Relaxed crystal structures

Li5CaF7 (Cmcm), relaxed in r2SCAN:
{"group": "Cmcm", "cell": {"a": 3.004, "b": 9.444, "c": 16.827}, "sites": [["Li", "4a", 0, 0, 0], ["Li", "8f", 0, 0.2767, 0.0693], ["Li", "8f", 0, 0.5449, 0.1399], ["Ca", "4c", 0, 0.8014, 0.25], ["F", "8f", 0, 0.6357, 0.0336], ["F", "8f", 0, 0.9123, 0.1084], ["F", "8f", 0, 0.1884, 0.1697], ["F", "4c", 0, 0.475, 0.25]]}

Li4CaF6 (P4/mmm), relaxed in r2SCAN:
{"group": "P4/mmm", "cell": {"a": 3.878, "c": 7.127}, "sites": [["Ca", "1a", 0, 0, 0], ["Li", "2h", 0.5, 0.5, 0.2386], ["Li", "2e", 0, 0.5, 0.5], ["F", "4i", 0, 0.5, 0.1866], ["F", "1b", 0, 0, 0.5], ["F", "1d", 0.5, 0.5, 0.5]]}

Li5CaF7 (Cmcm), relaxed in r2SCAN:
{"group": "Cmcm", "cell": {"a": 3.917, "b": 31.65, "c": 3.918}, "sites": [["Ca", "4c", 0, 0.2067, 0.25], ["Li", "4c", 0, 0.0325, 0.25], ["Li", "4c", 0, 0.4688, 0.25], ["Li", "4c", 0, 0.5962, 0.25], ["Li", "4c", 0, 0.904, 0.25], ["Li", "4c", 0, 0.3449, 0.25], ["F", "4c", 0, 0.532, 0.25], ["F", "4c", 0, 0.968, 0.25], ["F", "4c", 0, 0.0945, 0.25], ["F", "4c", 0, 0.4028, 0.25], ["F", "4c", 0, 0.6658, 0.25], ["F", "4c", 0, 0.8342, 0.25], ["F", "4c", 0, 0.75, 0.25]]}

Ca2Mg2OF6 (Fd-3m), relaxed in r2SCAN:
{"group": "Fd-3m", "origin": 2, "cell": {"a": 10.262}, "sites": [["Ca", "16d", 0.5, 0.5, 0.5], ["Mg", "16c", 0, 0, 0], ["F", "48f", 0.3256, 0.125, 0.125], ["O", "8b", 0.375, 0.375, 0.375]]}

Li9Ca2MgOF13 (I4/mmm), relaxed in r2SCAN:
{"group": "I4/mmm", "cell": {"a": 3.965, "c": 62.567}, "sites": [["Mg", "4c", 0, 0.5, 0], ["O", "2a", 0, 0, 0], ["O", "2b", 0, 0, 0.5], ["Li", "4e", 0, 0, 0.0334], ["Li", "4e", 0, 0, 0.4667], ["F", "8g", 0, 0.5, 0.0341], ["Li", "8g", 0, 0.5, 0.0661], ["F", "4e", 0, 0, 0.0659], ["F", "4e", 0, 0, 0.4341], ["Li", "4e", 0, 0, 0.0983], ["Li", "4e", 0, 0, 0.4023], ["F", "8g", 0, 0.5, 0.098], ["Li", "8g", 0, 0.5, 0.1302], ["F", "4e", 0, 0, 0.1295], ["F", "4e", 0, 0, 0.3694], ["Li", "4e", 0, 0, 0.3403], ["F", "8g", 0, 0.5, 0.1649], ["Ca", "4e", 0, 0, 0.1854], ["F", "8g", 0, 0.5, 0.2072], ["Ca", "4e", 0, 0, 0.2714], ["F", "4d", 0, 0.5, 0.25]]}

Li9Ca2AlNF13 (I4/mmm), relaxed in r2SCAN:
{"group": "I4/mmm", "cell": {"a": 3.911, "c": 63.301}, "sites": [["Al", "4c", 0, 0.5, 0], ["N", "2a", 0, 0, 0], ["N", "2b", 0, 0, 0.5], ["Li", "4e", 0, 0, 0.0336], ["Li", "4e", 0, 0, 0.4664], ["F", "8g", 0, 0.5, 0.0343], ["Li", "8g", 0, 0.5, 0.0664], ["F", "4e", 0, 0, 0.0662], ["F", "4e", 0, 0, 0.4338], ["Li", "4e", 0, 0, 0.0985], ["Li", "4e", 0, 0, 0.4021], ["F", "8g", 0, 0.5, 0.0983], ["Li", "8g", 0, 0.5, 0.1304], ["F", "4e", 0, 0, 0.1296], ["F", "4e", 0, 0, 0.3691], ["Li", "4e", 0, 0, 0.3401], ["F", "8g", 0, 0.5, 0.1653], ["Ca", "4e", 0, 0, 0.1858], ["F", "8g", 0, 0.5, 0.2074], ["Ca", "4e", 0, 0, 0.2713], ["F", "4d", 0, 0.5, 0.25]]}

Li2AlNF2 (P4/nmm), relaxed in r2SCAN:
{"group": "P4/nmm", "origin": 1, "cell": {"a": 2.805, "c": 12.328}, "sites": [["Al", "2c", 0, 0.5, 0.0805], ["N", "2c", 0, 0.5, 0.9151], ["F", "2c", 0, 0.5, 0.2562], ["Li", "2c", 0, 0.5, 0.7466], ["Li", "2c", 0, 0.5, 0.4193], ["F", "2c", 0, 0.5, 0.5814]]}

Li9Ca2AlNF13 (I4mm), relaxed in r2SCAN:
{"group": "I4mm", "cell": {"a": 3.934, "c": 124.876}, "sites": [["F", "4b", 0, 0.5, 0], ["Li", "2a", 0, 0, 0.5027], ["Li", "4b", 0, 0.5, 0.0176], ["F", "2a", 0, 0, 0.018], ["F", "2a", 0, 0, 0.5173], ["F", "4b", 0, 0.5, 0.0338], ["Li", "2a", 0, 0, 0.0337], ["Li", "2a", 0, 0, 0.534], ["Li", "4b", 0, 0.5, 0.0499], ["F", "2a", 0, 0, 0.0499], ["F", "2a", 0, 0, 0.5499], ["F", "4b", 0, 0.5, 0.0661], ["Li", "2a", 0, 0, 0.0661], ["Li", "2a", 0, 0, 0.5661], ["Li", "4b", 0, 0.5, 0.0822], ["F", "2a", 0, 0, 0.0822], ["F", "2a", 0, 0, 0.5822], ["F", "4b", 0, 0.5, 0.0983], ["Li", "2a", 0, 0, 0.0983], ["Li", "2a", 0, 0, 0.5983], ["Li", "4b", 0, 0.5, 0.1144], ["F", "2a", 0, 0, 0.1145], ["F", "2a", 0, 0, 0.6145], ["F", "4b", 0, 0.5, 0.1306], ["Li", "2a", 0, 0, 0.1309], ["Li", "2a", 0, 0, 0.6309], ["Al", "4b", 0, 0.5, 0.1481], ["N", "2a", 0, 0, 0.1477], ["N", "2a", 0, 0, 0.6477], ["N", "4b", 0, 0.5, 0.1645], ["Al", "2a", 0, 0, 0.1641], ["Al", "2a", 0, 0, 0.6641], ["Li", "4b", 0, 0.5, 0.1813], ["F", "2a", 0, 0, 0.1816], ["F", "2a", 0, 0, 0.6816], ["F", "4b", 0, 0.5, 0.1977], ["Li", "2a", 0, 0, 0.1978], ["Li", "2a", 0, 0, 0.6978], ["Li", "4b", 0, 0.5, 0.2138], ["F", "2a", 0, 0, 0.2139], ["F", "2a", 0, 0, 0.7139], ["F", "4b", 0, 0.5, 0.23], ["Li", "2a", 0, 0, 0.23], ["Li", "2a", 0, 0, 0.73], ["Li", "4b", 0, 0.5, 0.2461], ["F", "2a", 0, 0, 0.2461], ["F", "2a", 0, 0, 0.7461], ["F", "4b", 0, 0.5, 0.2623], ["Li", "2a", 0, 0, 0.2623], ["Li", "2a", 0, 0, 0.7622], ["Li", "4b", 0, 0.5, 0.2784], ["F", "2a", 0, 0, 0.2784], ["F", "2a", 0, 0, 0.7784], ["F", "4b", 0, 0.5, 0.2945], ["Li", "2a", 0, 0, 0.2947], ["Li", "2a", 0, 0, 0.7944], ["Li", "4b", 0, 0.5, 0.3107], ["F", "2a", 0, 0, 0.3103], ["F", "2a", 0, 0, 0.811], ["F", "4b", 0, 0.5, 0.3283], ["Li", "2a", 0, 0, 0.8256], ["Ca", "2a", 0, 0, 0.3387], ["F", "4b", 0, 0.5, 0.3496], ["Ca", "2a", 0, 0, 0.8604], ["F", "4b", 0, 0.5, 0.3711], ["Ca", "2a", 0, 0, 0.3819], ["F", "4b", 0, 0.5, 0.3926], ["Ca", "2a", 0, 0, 0.9034], ["F", "4b", 0, 0.5, 0.4142], ["Ca", "2a", 0, 0, 0.4249], ["F", "4b", 0, 0.5, 0.4357], ["Ca", "2a", 0, 0, 0.9464], ["F", "4b", 0, 0.5, 0.4572], ["Ca", "2a", 0, 0, 0.4679], ["F", "4b", 0, 0.5, 0.4787], ["Ca", "2a", 0, 0, 0.9897]]}

Li9Ca2AlNF13 (I4/mmm), relaxed in r2SCAN:
{"group": "I4/mmm", "cell": {"a": 3.94, "c": 186.566}, "sites": [["Al", "4c", 0, 0.5, 0], ["N", "2a", 0, 0, 0], ["N", "2b", 0, 0, 0.5], ["N", "8g", 0, 0.5, 0.0111], ["Al", "4e", 0, 0, 0.0109], ["Al", "4e", 0, 0, 0.4891], ["Li", "8g", 0, 0.5, 0.0224], ["F", "4e", 0, 0, 0.0226], ["F", "4e", 0, 0, 0.4774], ["F", "8g", 0, 0.5, 0.0333], ["Li", "4e", 0, 0, 0.0334], ["Li", "4e", 0, 0, 0.4666], ["Li", "8g", 0, 0.5, 0.0441], ["F", "4e", 0, 0, 0.0441], ["F", "4e", 0, 0, 0.4559], ["F", "8g", 0, 0.5, 0.0549], ["Li", "4e", 0, 0, 0.0549], ["Li", "4e", 0, 0, 0.4451], ["Li", "8g", 0, 0.5, 0.0657], ["F", "4e", 0, 0, 0.0657], ["F", "4e", 0, 0, 0.4343], ["F", "8g", 0, 0.5, 0.0765], ["Li", "4e", 0, 0, 0.0765], ["Li", "4e", 0, 0, 0.4235], ["Li", "8g", 0, 0.5, 0.0873], ["F", "4e", 0, 0, 0.0873], ["F", "4e", 0, 0, 0.4127], ["F", "8g", 0, 0.5, 0.098], ["Li", "4e", 0, 0, 0.098], ["Li", "4e", 0, 0, 0.402], ["Li", "8g", 0, 0.5, 0.1088], ["F", "4e", 0, 0, 0.1088], ["F", "4e", 0, 0, 0.3912], ["F", "8g", 0, 0.5, 0.1196], ["Li", "4e", 0, 0, 0.1196], ["Li", "4e", 0, 0, 0.3804], ["Li", "8g", 0, 0.5, 0.1304], ["F", "4e", 0, 0, 0.1304], ["F", "4e", 0, 0, 0.3696], ["F", "8g", 0, 0.5, 0.1412], ["Li", "4e", 0, 0, 0.1413], ["Li", "4e", 0, 0, 0.3589], ["Li", "8g", 0, 0.5, 0.152], ["F", "4e", 0, 0, 0.1518], ["F", "4e", 0, 0, 0.3478], ["F", "8g", 0, 0.5, 0.1638], ["Li", "4e", 0, 0, 0.338], ["Ca", "4e", 0, 0, 0.1707], ["F", "8g", 0, 0.5, 0.178], ["Ca", "4e", 0, 0, 0.3148], ["F", "8g", 0, 0.5, 0.1924], ["Ca", "4e", 0, 0, 0.1996], ["F", "8g", 0, 0.5, 0.2068], ["Ca", "4e", 0, 0, 0.286], ["F", "8g", 0, 0.5, 0.2212], ["Ca", "4e", 0, 0, 0.2284], ["F", "8g", 0, 0.5, 0.2356], ["Ca", "4e", 0, 0, 0.2572], ["F", "4d", 0, 0.5, 0.25]]}
